Relaxed structures: SrSnO3/SrTiO3 on SrSn0.5Ti0.5O3(001)

Each layer is strained to the substrate's lattice, and an alloy is one ordered cell. In a superlattice, the layers' middles were held while the interfaces relaxed.

Bulk SrSnO3, strained in its (001) plane, started from a⁻a⁻c⁺ tilts (SrSnO3), relaxed in r2SCAN:
{"group": "Pnma", "cell": {"a": 5.623, "b": 8.213, "c": 5.623}, "sites": [["O", "4c", 0.0105, 0.25, 0.0585], ["O", "8d", 0.2082, 0.0312, 0.708], ["Sn", "4a", 0, 0, 0], ["Sr", "4c", 0.0267, 0.75, 0.4953]]}

Bulk SrSnO3, strained in its (001) plane, started from a⁻a⁻c⁻ tilts (SrSnO3), relaxed in r2SCAN:
{"group": "C2/c", "cell": {"a": 9.973, "b": 5.623, "c": 5.623, "beta": 124.02}, "sites": [["O", "4e", 0, 0.2747, 0.75], ["O", "8f", 0.2395, 0.0532, 0.6863], ["Sn", "4c", 0.25, 0.25, 0], ["Sr", "4e", 0, 0.2538, 0.25]]}

A superlattice of the two layers (72 O, 11 Sn, 24 Sr and 13 Ti atoms), relaxed in r2SCAN:
120
Lattice="5.623 0 0 0 5.623 0 0 0 47.6869" pbc="T T T"
Ti 2.809 2.777 0.069
Sn 0.004 5.596 0.06
O 4.297 1.533 0.224
O 4.075 4.278 0.214
Sr 0.011 2.776 2.015
O 2.567 2.824 2.027
Sr 2.813 5.581 2.014
O 0.279 0.019 2.078
O 3.954 1.157 3.881
O 4.477 3.971 3.877
Sn 5.614 0.018 4.118
Sn 2.819 2.828 4.097
O 1.15 1.675 4.315
O 1.659 4.482 4.316
Sr 2.785 0.153 6.153
O 3.125 2.761 6.157
Sr 0.025 2.963 6.154
O 5.307 5.573 6.163
O 1.169 1.641 7.957
O 1.642 4.452 7.957
Sn 0 0 8.213
Sn 2.812 2.812 8.213
O 3.981 1.171 8.469
O 4.454 3.982 8.469
O 0.329 0.059 10.267
Sr 5.596 2.661 10.267
O 2.482 2.87 10.267
Sr 2.838 5.473 10.267
O 3.981 1.171 12.064
O 4.454 3.982 12.064
Sn 0 0 12.32
Sn 2.812 2.812 12.32
O 1.169 1.641 12.576
O 1.642 4.452 12.576
Sr 2.785 0.15 14.373
O 3.141 2.753 14.373
Sr 0.027 2.962 14.373
O 5.294 5.564 14.373
O 1.168 1.641 16.174
O 1.643 4.452 16.174
Sn 2.813 2.81 16.426
Sn 5.621 5.622 16.426
O 3.978 1.166 16.68
O 4.457 3.977 16.68
O 0.313 0.053 18.479
Sr 5.599 2.662 18.488
O 2.499 2.865 18.479
Sr 2.836 5.474 18.488
O 3.961 1.144 20.324
O 4.475 3.955 20.325
Sn 2.803 2.805 20.532
Sn 0.009 5.616 20.532
O 1.137 1.667 20.764
O 1.675 4.479 20.764
Sr 2.806 0.114 22.633
O 3.052 2.766 22.59
Sr 0.006 2.925 22.633
O 5.384 5.577 22.59
O 1.359 1.416 24.391
O 1.454 4.228 24.39
Ti 5.61 0.125 24.514
Ti 2.824 2.936 24.514
O 4.205 1.364 24.665
O 4.231 4.176 24.665
O 0.178 0.008 26.448
O 2.635 2.82 26.448
Sr 2.802 0.01 26.463
Sr 0.009 2.821 26.463
O 4.231 1.47 28.268
O 4.205 4.282 28.268
Ti 2.811 2.72 28.378
Ti 0 5.531 28.377
O 1.44 1.422 28.493
O 1.373 4.233 28.493
O 5.471 0.029 30.311
O 2.964 2.841 30.311
Sr 5.619 2.77 30.322
Sr 2.816 5.582 30.322
O 1.406 1.406 32.143
O 1.406 4.217 32.143
Ti 0 0 32.241
Ti 2.812 2.812 32.241
O 4.217 1.406 32.338
O 4.217 4.217 32.338
O 0.143 0 34.171
Sr 2.808 0 34.171
Sr 0.003 2.811 34.171
O 2.668 2.812 34.171
O 4.217 1.406 36.004
O 4.217 4.217 36.004
Ti 0 0 36.102
Ti 2.812 2.812 36.102
O 1.406 1.406 36.2
O 1.406 4.217 36.2
Sr 2.815 0 38.033
O 5.48 0 38.033
O 2.955 2.811 38.033
Sr 5.62 2.812 38.033
O 1.389 1.376 39.86
O 1.42 4.19 39.859
Ti 0.003 0.072 39.96
Ti 2.811 2.886 39.976
O 4.217 1.356 40.072
O 4.221 4.17 40.071
Sr 0.01 2.792 41.884
O 2.644 2.806 41.896
O 0.169 5.614 41.898
Sr 2.807 5.608 41.886
O 4.234 1.45 43.691
O 4.204 4.256 43.698
Ti 2.827 2.683 43.85
Ti 5.618 5.494 43.814
O 1.454 1.393 43.95
O 1.364 4.204 43.955
O 5.404 0.038 45.731
Sr 0.007 2.716 45.735
Sr 2.808 5.515 45.738
O 3.014 2.824 45.776
O 1.567 1.297 47.577
O 1.319 4.043 47.568
